Relaxed point defects in Bi2MgO5 (Pbca)

Each is one defect in a periodic cell, named by the atoms that it adds and removes. Nearby atoms may have rearranged, and its site needn't be the most stable one. Unless it was free, the lattice is the bulk crystal's, which may come from another functional.

One interstitial Bi atom (Bi33Mg16O80, charge +6, atomic moments summing to 0.9 μB), relaxed in r2SCAN:
129
Lattice="-11.0113 0 0 -5.5056 0 10.1222 0 16.0309 0" pbc="T T T"
O -1.404 0.554 0.05
O -7.548 14.366 0.038
O -0.94 5.8 0.104
O -10.073 10.27 0.052
O -7.24 8.865 0.197
O -1.776 8.924 0.239
O -6.202 1.046 0.317
O -9.642 1.287 0.501
Mg -9.03 15.363 0.969
Bi -7.667 7.013 1.225
Bi -2.198 7.042 1.232
Bi -8.857 11.911 1.231
Bi -0.959 14.811 1.24
Bi -5.92 15.064 1.159
Bi -7.842 2.072 1.32
Bi -3.33 11.877 1.309
Mg -2.468 1.679 1.401
Mg -5.798 9.618 1.45
Bi -4.794 4.106 1.471
Bi -10.524 4.231 1.456
Mg -11.325 9.657 1.483
O -5.325 13.101 1.648
O -10.9 13.023 1.721
O -8.366 5.174 2.007
O -2.955 5.212 2.02
O -7.663 0.09 2.231
O -11.997 2.807 2.233
O -6.013 7.833 2.294
O -11.538 7.868 2.284
O -7.271 10.759 2.28
O -2.024 0.104 2.545
O -1.754 10.702 2.483
O -10.335 15.627 2.535
O -6.38 2.843 2.629
O -9.957 10.798 2.716
O -2.327 13.498 2.747
O -3.721 2.701 2.775
O -8.786 7.886 2.829
O -3.298 7.92 2.789
O -4.551 10.759 2.774
O -8.052 13.409 2.807
O -9.238 2.851 2.868
O -4.902 15.755 2.865
O -11.204 5.234 3.205
O -5.693 5.193 3.198
Mg -10.803 1.472 3.425
Mg -8.522 9.681 3.628
Bi -11.516 12.078 3.597
Bi -6.129 12.054 3.568
Mg -5.14 1.567 3.742
Mg -3.095 9.705 3.704
Bi -2.129 3.927 3.765
Bi -7.655 4.24 3.871
Bi -4.886 7.006 3.901
Bi -10.464 7.13 3.911
Bi -8.795 14.979 3.928
Bi -3.174 15.023 3.948
O -9.328 0.792 4.782
O -12.004 2.124 4.919
O -10.14 9.085 4.854
O -3.833 0.696 5.043
O -4.377 8.795 4.966
O -7.172 10.304 4.983
O -6.41 2.285 5.131
O -3.735 5.766 5.115
O -9.28 5.952 5.141
O -4.199 13.473 5.065
O -9.927 13.763 5.137
O -7.077 15.263 5.076
O -6.532 7.227 5.243
O -12.173 7.399 5.202
O -13.16 10.625 5.324
O -12.641 15.238 5.346
Bi -7.693 1.06 6.152
Bi -6.04 9.076 6.224
Bi -13.152 1.104 6.329
Bi -11.651 9.122 6.35
Mg -5.715 14.366 6.344
Bi -10.391 4.082 6.395
Bi -4.896 4.083 6.483
Mg -13.511 6.484 6.485
Bi -8.8 12.01 6.457
Mg -11.167 14.46 6.536
Mg -7.963 6.481 6.559
Bi -14.294 11.986 6.559
O -13.869 3.014 6.858
O -5.152 10.964 6.873
O -8.483 2.818 7.035
O -10.84 10.901 7.072
O -6.177 0.048 7.267
O -12 5.368 7.323
O -7.738 8.308 7.302
O -12.684 13.225 7.277
O -7.194 13.329 7.262
O -6.493 5.349 7.42
O -13.27 8.245 7.398
O -11.711 0.086 7.588
O -8.94 0.089 7.555
O -4.383 13.384 7.713
O -9.263 5.295 7.807
O -14.752 5.377 7.839
O -10.455 8.214 7.81
O -9.97 13.269 7.834
O -14.374 0.345 7.941
O -5.031 8.262 7.896
O -11.249 2.856 8.056
O -13.569 10.906 8.275
O -8.001 10.947 8.276
O -5.604 2.837 8.355
Mg -13.834 14.537 8.36
Mg -8.528 14.46 8.573
Bi -13.125 4.176 8.678
Mg -10.707 6.443 8.677
Mg -5.242 6.441 8.728
Bi -6.083 12.179 8.74
Bi -10.301 1.142 8.821
Bi -7.666 4.049 8.755
Bi -11.516 12.01 8.789
Bi -5.222 0.847 8.892
Bi -8.827 9.085 8.922
Bi -14.389 9.039 8.999
O -15.903 14.875 9.797
O -9.279 7.221 9.93
O -9.865 15.327 9.897
O -9.123 2.359 10.026
O -12.037 5.809 10.039
O -14.834 7.205 10.017
O -7.51 13.606 10.023
O -10.12 10.301 10.076
